Relaxed surfaces of ScZrRuRhTe2 (R3m)

Miller indices refer to the conventional cell with roughly a = 4.4 Å, c = 21.8 Å. A slab's termination, or an adsorbate's site, needn't be the most stable one. Unless it was free, the lattice is the bulk crystal's, which may come from another functional.

A (11-20) slab with O added as an adsorbate (ORh4Ru4Sc4Te8Zr4), relaxed in RPBE with the first 12 atoms held:
25
Lattice="7.7803 0 0 2.5934 7.3528 0 0 0 21.738" pbc="T T F"
Te 7.866 5.572 6.041
Te 2.668 1.869 6.101
Sc 0.033 0.061 6.392
Zr 5.242 3.657 6.409
Ru 7.704 2.762 6.472
Rh 5.187 6.362 6.453
Zr 9.018 3.643 8.444
Sc 6.459 7.314 8.424
Ru 3.928 2.796 8.49
Te 3.823 5.486 8.522
Rh 9.063 6.403 8.506
Te 6.44 1.77 8.565
Te 7.75 5.494 10.631
Sc 2.634 7.339 10.739
Te 2.548 1.798 10.784
Ru 7.764 2.806 10.764
Zr 5.113 3.632 10.844
Rh 5.21 6.366 10.814
Rh 9.234 6.39 12.661
Ru 3.861 2.77 12.844
Te 6.371 1.697 13.009
Zr 8.82 3.746 12.977
Te 3.862 5.417 13.142
Sc 6.686 6.523 13.25
O 7.591 4.976 14.038

A (11-20) slab with O added as an adsorbate (ORh4Ru4Sc4Te8Zr4), relaxed in RPBE with the first 12 atoms held:
25
Lattice="7.7803 0 0 2.5934 7.3528 0 0 0 21.738" pbc="T T F"
Te 7.866 5.572 6.041
Te 2.668 1.869 6.101
Sc 0.033 0.061 6.392
Zr 5.242 3.657 6.409
Ru 7.704 2.762 6.472
Rh 5.187 6.362 6.453
Zr 9.018 3.643 8.444
Sc 6.459 7.314 8.424
Ru 3.928 2.796 8.49
Te 3.823 5.486 8.522
Rh 9.063 6.403 8.506
Te 6.44 1.77 8.565
Te 2.602 1.819 10.607
Ru 7.841 2.739 10.763
Zr 5.195 3.69 10.754
Te 7.709 5.473 10.819
Rh 5.148 6.456 10.759
Sc 10.314 7.28 10.86
Ru 3.914 2.808 12.763
Rh 9.039 6.326 12.874
Te 6.402 1.755 13.013
Zr 1.293 3.368 12.993
Sc 3.478 0.204 13.094
Te 3.826 5.478 13.09
O 2.286 1.733 13.79

A (11-20) slab with O added as an adsorbate (ORh4Ru4Sc4Te8Zr4), relaxed in RPBE with the first 12 atoms held:
25
Lattice="7.7803 0 0 2.5934 7.3528 0 0 0 21.738" pbc="T T F"
Te 7.866 5.572 6.041
Te 2.668 1.869 6.101
Sc 0.033 0.061 6.392
Zr 5.242 3.657 6.409
Ru 7.704 2.762 6.472
Rh 5.187 6.362 6.453
Zr 9.018 3.643 8.444
Sc 6.459 7.314 8.424
Ru 3.928 2.796 8.49
Te 3.823 5.486 8.522
Rh 9.063 6.403 8.506
Te 6.44 1.77 8.565
Te 2.574 1.825 10.717
Te 7.756 5.478 10.743
Rh 5.211 6.442 10.75
Ru 7.759 2.746 10.751
Zr 5.157 3.665 10.77
Sc 2.589 7.324 10.792
Ru 4.041 2.769 12.792
Rh 9.084 6.518 12.807
Sc 3.899 0.043 12.896
Te 6.469 1.808 12.986
Zr 1.409 3.708 12.951
Te 3.941 5.569 13.169
O 8.498 3.11 14.513

A (11-20) slab with OH added as an adsorbate (HORh4Ru4Sc4Te8Zr4), relaxed in RPBE with the first 12 atoms held:
26
Lattice="7.7803 0 0 2.5934 7.3528 0 0 0 21.738" pbc="T T F"
Te 7.866 5.572 6.041
Te 2.668 1.869 6.101
Sc 0.033 0.061 6.392
Zr 5.242 3.657 6.409
Ru 7.704 2.762 6.472
Rh 5.187 6.362 6.453
Zr 9.018 3.643 8.444
Sc 6.459 7.314 8.424
Ru 3.928 2.796 8.49
Te 3.823 5.486 8.522
Rh 9.063 6.403 8.506
Te 6.44 1.77 8.565
Te 2.555 1.83 10.708
Ru 7.795 2.77 10.743
Te 7.756 5.461 10.734
Rh 5.212 6.439 10.73
Zr 5.154 3.656 10.773
Sc 2.584 7.329 10.787
Sc 3.934 0.055 12.842
Ru 3.928 2.8 12.769
Rh 9.108 6.426 12.778
Zr 1.421 3.717 13.005
Te 6.485 1.818 13.052
Te 3.987 5.588 13.149
O 8.977 3.478 14.954
H 8.344 3.024 15.527

A (11-20) slab with OH added as an adsorbate (HORh4Ru4Sc4Te8Zr4), relaxed in RPBE with the first 12 atoms held:
26
Lattice="7.7803 0 0 2.5934 7.3528 0 0 0 21.738" pbc="T T F"
Te 7.866 5.572 6.041
Te 2.668 1.869 6.101
Sc 0.033 0.061 6.392
Zr 5.242 3.657 6.409
Ru 7.704 2.762 6.472
Rh 5.187 6.362 6.453
Zr 9.018 3.643 8.444
Sc 6.459 7.314 8.424
Ru 3.928 2.796 8.49
Te 3.823 5.486 8.522
Rh 9.063 6.403 8.506
Te 6.44 1.77 8.565
Te 2.585 1.802 10.609
Zr 5.186 3.688 10.74
Ru 7.844 2.755 10.772
Te 7.717 5.478 10.805
Rh 5.156 6.455 10.764
Sc 10.323 7.29 10.864
Ru 3.922 2.821 12.681
Zr 1.366 3.459 12.919
Rh 9.041 6.317 12.874
Sc 3.623 0.194 12.995
Te 6.447 1.791 13.067
Te 3.878 5.501 13.146
O 2.268 1.66 14.111
H 2.289 1.697 15.083

A (11-20) slab with OH added as an adsorbate (HORh4Ru4Sc4Te8Zr4, net moment 1 μB), relaxed in RPBE with the first 12 atoms held:
26
Lattice="7.7803 0 0 2.5934 7.3528 0 0 0 21.738" pbc="T T F"
Te 7.866 5.572 6.041
Te 2.668 1.869 6.101
Sc 0.033 0.061 6.392
Zr 5.242 3.657 6.409
Ru 7.704 2.762 6.472
Rh 5.187 6.362 6.453
Zr 9.018 3.643 8.444
Sc 6.459 7.314 8.424
Ru 3.928 2.796 8.49
Te 3.823 5.486 8.522
Rh 9.063 6.403 8.506
Te 6.44 1.77 8.565
Te 2.568 1.785 10.692
Ru 7.805 2.792 10.729
Te 7.706 5.482 10.7
Rh 5.157 6.387 10.729
Zr 5.126 3.638 10.806
Sc 10.347 7.317 10.792
Rh 9.085 6.362 12.769
Zr 1.306 3.681 12.85
Sc 6.53 7.35 12.899
Ru 3.675 2.802 12.965
Te 6.581 1.878 13.101
Te 3.939 5.504 13.101
O 3.383 1.106 14.489
H 2.488 1.052 14.855
